Relaxed structures from a DFT study of BI2 adsorbed on Mo(110) precovered with 23.2 B per nm²

They can include metastable forms and reference structures, such as a clean host or a free molecule. Learned potentials proposed many of the starting structures, and made any amorphous part.

A slab (B27I2Mo64), relaxed in rev-vdW-DF2 with the first 32 atoms held:
93
Lattice="10.9074 0 0 -3.6358 10.2836 0 0 0 25" pbc="T T F"
Mo 0 0 6
Mo 2.727 0 6
Mo 5.454 0 6
Mo 8.181 0 6
Mo -0.909 2.571 6
Mo 1.818 2.571 6
Mo 4.545 2.571 6
Mo 7.272 2.571 6
Mo -1.818 5.142 6
Mo 0.909 5.142 6
Mo 3.636 5.142 6
Mo 6.363 5.142 6
Mo -2.727 7.713 6
Mo 0 7.713 6
Mo 2.727 7.713 6
Mo 5.454 7.713 6
Mo 0.909 1.285 8.226
Mo 3.636 1.285 8.226
Mo 6.363 1.285 8.226
Mo 9.089 1.285 8.226
Mo 0 3.856 8.226
Mo 2.727 3.856 8.226
Mo 5.454 3.856 8.226
Mo 8.181 3.856 8.226
Mo -0.909 6.427 8.226
Mo 1.818 6.427 8.226
Mo 4.545 6.427 8.226
Mo 7.272 6.427 8.226
Mo -1.818 8.998 8.226
Mo 0.909 8.998 8.226
Mo 3.636 8.998 8.226
Mo 6.363 8.998 8.226
Mo 4.556 2.593 10.32
Mo 6.346 5.125 10.318
Mo -2.71 7.726 10.32
Mo -0.918 10.262 10.317
Mo 10.888 0.012 10.528
Mo 1.753 2.597 10.467
Mo 7.285 2.56 10.535
Mo -1.773 5.092 10.463
Mo 0.891 5.12 10.54
Mo 3.578 5.185 10.48
Mo 0.057 7.674 10.485
Mo 2.739 7.738 10.54
Mo 5.407 7.764 10.468
Mo 1.88 10.259 10.466
Mo 8.19 0.013 10.604
Mo 9.99 2.559 10.601
Mo 3.629 1.278 12.279
Mo 7.267 6.427 12.289
Mo 5.297 3.965 12.518
Mo -1.695 8.914 12.495
Mo 1.012 1.186 12.829
Mo 6.258 1.396 12.834
Mo 2.756 3.694 12.787
Mo 8.064 3.924 12.811
Mo -1.073 6.44 12.823
Mo 1.857 6.393 12.798
Mo 4.718 6.452 12.79
Mo 6.489 8.934 12.833
Mo 0.853 9.148 12.832
Mo -0.023 3.822 12.888
Mo 3.658 9.036 12.868
Mo 9.088 1.29 12.971
B 2.706 0.107 14.073
B 4.543 2.456 14.058
B 6.484 5.158 14.078
B 8.069 7.694 14.074
B 0.495 7.367 14.194
B 6.317 3.28 14.332
B 3.179 5.469 14.338
B -2.663 9.595 14.343
B 4.377 0.708 14.398
B 2.883 1.855 14.395
B 0.249 5.634 14.427
B 8.071 5.921 14.409
B 6.484 6.936 14.412
B 10.513 0.278 14.534
B 7.67 2.301 14.542
B 1.425 2.836 14.546
B -1.43 4.851 14.509
B 3.433 7.195 14.531
B 5.065 7.995 14.537
B 2.049 8.175 14.465
B 2.227 10.02 14.514
B 7.471 0.476 14.582
B -0.198 2.096 14.581
B 9.314 3.083 14.588
B 1.65 4.627 14.588
B 5.224 9.77 14.581
B 2.664 5.258 15.999
I 4.209 4.143 17.059
I 1.426 6.503 17.332

A slab (B27I2Mo64), relaxed in rev-vdW-DF2 with the first 32 atoms held:
93
Lattice="10.9074 0 0 -3.6358 10.2836 0 0 0 25" pbc="T T F"
Mo 0 0 6
Mo 2.727 0 6
Mo 5.454 0 6
Mo 8.181 0 6
Mo -0.909 2.571 6
Mo 1.818 2.571 6
Mo 4.545 2.571 6
Mo 7.272 2.571 6
Mo -1.818 5.142 6
Mo 0.909 5.142 6
Mo 3.636 5.142 6
Mo 6.363 5.142 6
Mo -2.727 7.713 6
Mo 0 7.713 6
Mo 2.727 7.713 6
Mo 5.454 7.713 6
Mo 0.909 1.285 8.226
Mo 3.636 1.285 8.226
Mo 6.363 1.285 8.226
Mo 9.089 1.285 8.226
Mo 0 3.856 8.226
Mo 2.727 3.856 8.226
Mo 5.454 3.856 8.226
Mo 8.181 3.856 8.226
Mo -0.909 6.427 8.226
Mo 1.818 6.427 8.226
Mo 4.545 6.427 8.226
Mo 7.272 6.427 8.226
Mo -1.818 8.998 8.226
Mo 0.909 8.998 8.226
Mo 3.636 8.998 8.226
Mo 6.363 8.998 8.226
Mo 4.554 2.579 10.326
Mo 6.348 5.121 10.32
Mo -2.707 7.736 10.323
Mo -0.914 10.272 10.338
Mo 10.893 0.009 10.528
Mo 1.744 2.595 10.463
Mo 7.287 2.559 10.521
Mo -1.768 5.092 10.463
Mo 0.895 5.124 10.54
Mo 3.583 5.185 10.471
Mo 0.057 7.673 10.481
Mo 5.411 7.766 10.468
Mo 1.874 10.254 10.473
Mo 8.189 0.008 10.591
Mo 9.985 2.555 10.59
Mo 2.74 7.729 10.555
Mo 3.626 1.306 12.326
Mo 7.28 6.429 12.284
Mo 5.316 3.953 12.491
Mo -1.675 8.912 12.518
Mo 6.271 1.37 12.799
Mo 2.771 3.713 12.752
Mo 8.046 3.912 12.825
Mo -1.044 6.43 12.79
Mo 1.87 6.392 12.806
Mo 4.717 6.432 12.797
Mo 6.492 8.932 12.819
Mo 0.862 9.119 12.807
Mo 1.023 1.177 12.855
Mo 9.08 1.279 12.939
Mo -0.05 3.833 12.884
Mo 3.657 9.017 12.892
B 2.73 0.117 14.093
B 4.62 2.454 14.082
B 6.474 5.161 14.064
B 8.066 7.697 14.082
B 6.285 3.249 14.337
B 0.489 7.366 14.284
B 4.445 0.665 14.374
B 1.544 4.663 14.415
B 3.226 5.417 14.375
B 8.062 5.918 14.414
B 6.482 6.93 14.407
B -2.659 9.591 14.354
B 10.501 0.273 14.528
B 2.998 1.849 14.541
B -0.245 2.08 14.537
B 7.66 2.279 14.535
B -1.449 4.864 14.531
B 0.197 5.678 14.524
B 3.411 7.23 14.468
B 5.068 7.994 14.521
B 2.007 8.169 14.532
B 2.239 10 14.521
B 7.483 0.479 14.572
B 1.343 2.901 14.552
B 9.297 3.077 14.578
B 5.236 9.768 14.573
B 2.263 2.706 15.95
I 3.555 4.65 16.479
I 1.833 1.618 17.746

A slab (B27I2Mo64), relaxed in rev-vdW-DF2 with the first 32 atoms held:
93
Lattice="10.9074 0 0 -3.6358 10.2836 0 0 0 25" pbc="T T F"
Mo 0 0 6
Mo 2.727 0 6
Mo 5.454 0 6
Mo 8.181 0 6
Mo -0.909 2.571 6
Mo 1.818 2.571 6
Mo 4.545 2.571 6
Mo 7.272 2.571 6
Mo -1.818 5.142 6
Mo 0.909 5.142 6
Mo 3.636 5.142 6
Mo 6.363 5.142 6
Mo -2.727 7.713 6
Mo 0 7.713 6
Mo 2.727 7.713 6
Mo 5.454 7.713 6
Mo 0.909 1.285 8.226
Mo 3.636 1.285 8.226
Mo 6.363 1.285 8.226
Mo 9.089 1.285 8.226
Mo 0 3.856 8.226
Mo 2.727 3.856 8.226
Mo 5.454 3.856 8.226
Mo 8.181 3.856 8.226
Mo -0.909 6.427 8.226
Mo 1.818 6.427 8.226
Mo 4.545 6.427 8.226
Mo 7.272 6.427 8.226
Mo -1.818 8.998 8.226
Mo 0.909 8.998 8.226
Mo 3.636 8.998 8.226
Mo 6.363 8.998 8.226
Mo 4.555 2.593 10.32
Mo 6.348 5.122 10.318
Mo -2.711 7.728 10.318
Mo -0.921 10.265 10.319
Mo 10.896 0.007 10.523
Mo 1.752 2.605 10.467
Mo 7.288 2.559 10.529
Mo -1.771 5.082 10.465
Mo 3.575 5.183 10.484
Mo 0.059 7.678 10.474
Mo 5.405 7.759 10.469
Mo 1.887 10.262 10.462
Mo 8.192 0.011 10.6
Mo 9.994 2.553 10.589
Mo 0.892 5.125 10.559
Mo 2.743 7.728 10.555
Mo 3.64 1.292 12.286
Mo 7.262 6.418 12.28
Mo 5.331 3.951 12.5
Mo -1.67 8.894 12.495
Mo 1.008 1.184 12.803
Mo 6.265 1.386 12.827
Mo 2.782 3.721 12.791
Mo 8.046 3.918 12.841
Mo -1.084 6.406 12.782
Mo 4.671 6.414 12.818
Mo 1.776 6.484 12.828
Mo 6.491 8.929 12.82
Mo 0.865 9.171 12.791
Mo 9.094 1.274 12.936
Mo -0.032 3.833 12.946
Mo 3.659 9.018 12.887
B 2.705 0.111 14.07
B 4.573 2.458 14.081
B 6.473 5.168 14.074
B 8.063 7.698 14.059
B 6.294 3.252 14.345
B 3.142 5.49 14.295
B 0.368 7.458 14.34
B -2.651 9.596 14.329
B 4.38 0.708 14.404
B 2.898 1.862 14.415
B 8.054 5.938 14.394
B 6.47 6.945 14.398
B 10.516 0.276 14.537
B 7.676 2.287 14.542
B 1.437 2.817 14.502
B 1.66 4.66 14.506
B 0.229 5.596 14.459
B 3.405 7.19 14.54
B 5.067 8 14.525
B 2.053 8.207 14.463
B 2.224 10.012 14.52
B 7.477 0.475 14.577
B -0.196 2.075 14.568
B 9.31 3.052 14.555
B -1.427 4.893 14.639
B 5.234 9.774 14.575
B -0.471 5.319 16.073
I -0.349 7.617 16.522
I -0.141 4.112 17.795

A slab (B27I2Mo64), relaxed in rev-vdW-DF2 with the first 32 atoms held:
93
Lattice="10.9074 0 0 -3.6358 10.2836 0 0 0 25" pbc="T T F"
Mo 0 0 6
Mo 2.727 0 6
Mo 5.454 0 6
Mo 8.181 0 6
Mo -0.909 2.571 6
Mo 1.818 2.571 6
Mo 4.545 2.571 6
Mo 7.272 2.571 6
Mo -1.818 5.142 6
Mo 0.909 5.142 6
Mo 3.636 5.142 6
Mo 6.363 5.142 6
Mo -2.727 7.713 6
Mo 0 7.713 6
Mo 2.727 7.713 6
Mo 5.454 7.713 6
Mo 0.909 1.285 8.226
Mo 3.636 1.285 8.226
Mo 6.363 1.285 8.226
Mo 9.089 1.285 8.226
Mo 0 3.856 8.226
Mo 2.727 3.856 8.226
Mo 5.454 3.856 8.226
Mo 8.181 3.856 8.226
Mo -0.909 6.427 8.226
Mo 1.818 6.427 8.226
Mo 4.545 6.427 8.226
Mo 7.272 6.427 8.226
Mo -1.818 8.998 8.226
Mo 0.909 8.998 8.226
Mo 3.636 8.998 8.226
Mo 6.363 8.998 8.226
Mo 4.553 2.59 10.318
Mo 6.354 5.12 10.324
Mo -2.706 7.723 10.316
Mo -0.924 10.269 10.319
Mo 10.893 0.011 10.525
Mo 1.748 2.605 10.482
Mo 7.284 2.561 10.524
Mo -1.766 5.093 10.48
Mo 0.89 5.121 10.536
Mo 3.591 5.174 10.472
Mo 0.047 7.681 10.48
Mo 2.747 7.744 10.529
Mo 5.405 7.761 10.47
Mo 1.877 10.256 10.475
Mo 8.19 0.014 10.588
Mo 9.99 2.559 10.6
Mo 3.629 1.294 12.288
Mo 7.278 6.434 12.289
Mo 5.324 3.952 12.501
Mo -1.693 8.921 12.493
Mo 1.862 6.473 12.647
Mo 6.261 1.384 12.806
Mo 2.785 3.74 12.805
Mo 4.695 6.413 12.823
Mo 6.486 8.927 12.792
Mo 0.844 9.134 12.831
Mo 1.012 1.199 12.876
Mo 9.064 1.239 12.91
Mo 8.053 3.945 12.857
Mo -1.04 6.448 12.851
Mo 3.638 9.001 12.922
Mo 0.006 3.837 12.964
B 2.723 0.111 14.063
B 4.568 2.457 14.079
B 6.469 5.161 14.074
B 8.07 7.706 14.085
B 6.288 3.248 14.344
B 3.126 5.501 14.281
B 0.533 7.361 14.259
B -2.678 9.567 14.335
B 4.383 0.706 14.406
B 2.9 1.855 14.398
B 9.284 2.998 14.444
B 8.059 5.926 14.376
B 6.475 6.939 14.4
B 10.493 0.241 14.531
B 7.655 2.266 14.517
B 1.648 4.663 14.54
B 0.318 5.68 14.458
B 3.396 7.186 14.523
B 5.075 7.993 14.504
B 2.025 8.168 14.52
B 2.217 10.025 14.511
B 7.465 0.466 14.572
B -0.225 2.038 14.617
B -1.434 4.861 14.604
B 5.23 9.761 14.569
B 1.435 2.857 14.656
B 0.475 2.647 16.115
I -0.926 4.44 16.874
I 1.151 1.527 17.814

A slab (B27I2Mo64), relaxed in rev-vdW-DF2 with the first 32 atoms held:
93
Lattice="10.9074 0 0 -3.6358 10.2836 0 0 0 25" pbc="T T F"
Mo 0 0 6
Mo 2.727 0 6
Mo 5.454 0 6
Mo 8.181 0 6
Mo -0.909 2.571 6
Mo 1.818 2.571 6
Mo 4.545 2.571 6
Mo 7.272 2.571 6
Mo -1.818 5.142 6
Mo 0.909 5.142 6
Mo 3.636 5.142 6
Mo 6.363 5.142 6
Mo -2.727 7.713 6
Mo 0 7.713 6
Mo 2.727 7.713 6
Mo 5.454 7.713 6
Mo 0.909 1.285 8.226
Mo 3.636 1.285 8.226
Mo 6.363 1.285 8.226
Mo 9.089 1.285 8.226
Mo 0 3.856 8.226
Mo 2.727 3.856 8.226
Mo 5.454 3.856 8.226
Mo 8.181 3.856 8.226
Mo -0.909 6.427 8.226
Mo 1.818 6.427 8.226
Mo 4.545 6.427 8.226
Mo 7.272 6.427 8.226
Mo -1.818 8.998 8.226
Mo 0.909 8.998 8.226
Mo 3.636 8.998 8.226
Mo 6.363 8.998 8.226
Mo 4.56 2.588 10.33
Mo 6.347 5.123 10.32
Mo -2.711 7.732 10.313
Mo -0.919 10.269 10.32
Mo 10.886 0.016 10.526
Mo 1.753 2.599 10.464
Mo 7.288 2.558 10.527
Mo -1.766 5.089 10.471
Mo 3.58 5.182 10.475
Mo 0.061 7.669 10.482
Mo 5.409 7.765 10.461
Mo 1.883 10.254 10.476
Mo 8.186 0.011 10.585
Mo 9.99 2.559 10.586
Mo 0.895 5.127 10.553
Mo 2.736 7.729 10.553
Mo 3.627 1.281 12.293
Mo 7.288 6.445 12.272
Mo 5.332 3.956 12.491
Mo -1.69 8.906 12.49
Mo 1.007 1.178 12.826
Mo 2.779 3.691 12.797
Mo 8.048 3.925 12.832
Mo -1.03 6.441 12.805
Mo 1.878 6.381 12.823
Mo 4.72 6.441 12.785
Mo 6.49 8.933 12.835
Mo 0.855 9.111 12.802
Mo 9.088 1.286 12.918
Mo 6.235 1.41 12.88
Mo -0.036 3.833 12.879
Mo 3.655 9.031 12.869
B 2.691 0.104 14.089
B 6.469 5.186 14.054
B 8.072 7.704 14.074
B 4.552 2.478 14.175
B 4.389 0.657 14.35
B 0.504 7.358 14.295
B -2.659 9.595 14.338
B 2.836 1.855 14.368
B 3.252 5.426 14.374
B 8.071 5.928 14.395
B 6.485 6.952 14.383
B 10.506 0.285 14.533
B 7.689 2.285 14.482
B 1.391 2.848 14.506
B 6.256 3.326 14.467
B 1.564 4.646 14.454
B -1.433 4.865 14.525
B 0.216 5.664 14.545
B 3.421 7.258 14.459
B 5.056 8.007 14.51
B 2.005 8.185 14.543
B 2.221 9.993 14.507
B 7.486 0.484 14.566
B -0.218 2.09 14.574
B 9.301 3.075 14.578
B 5.23 9.784 14.579
B 5.24 3.122 15.817
I 3.94 4.872 16.462
I 5.637 1.901 17.548
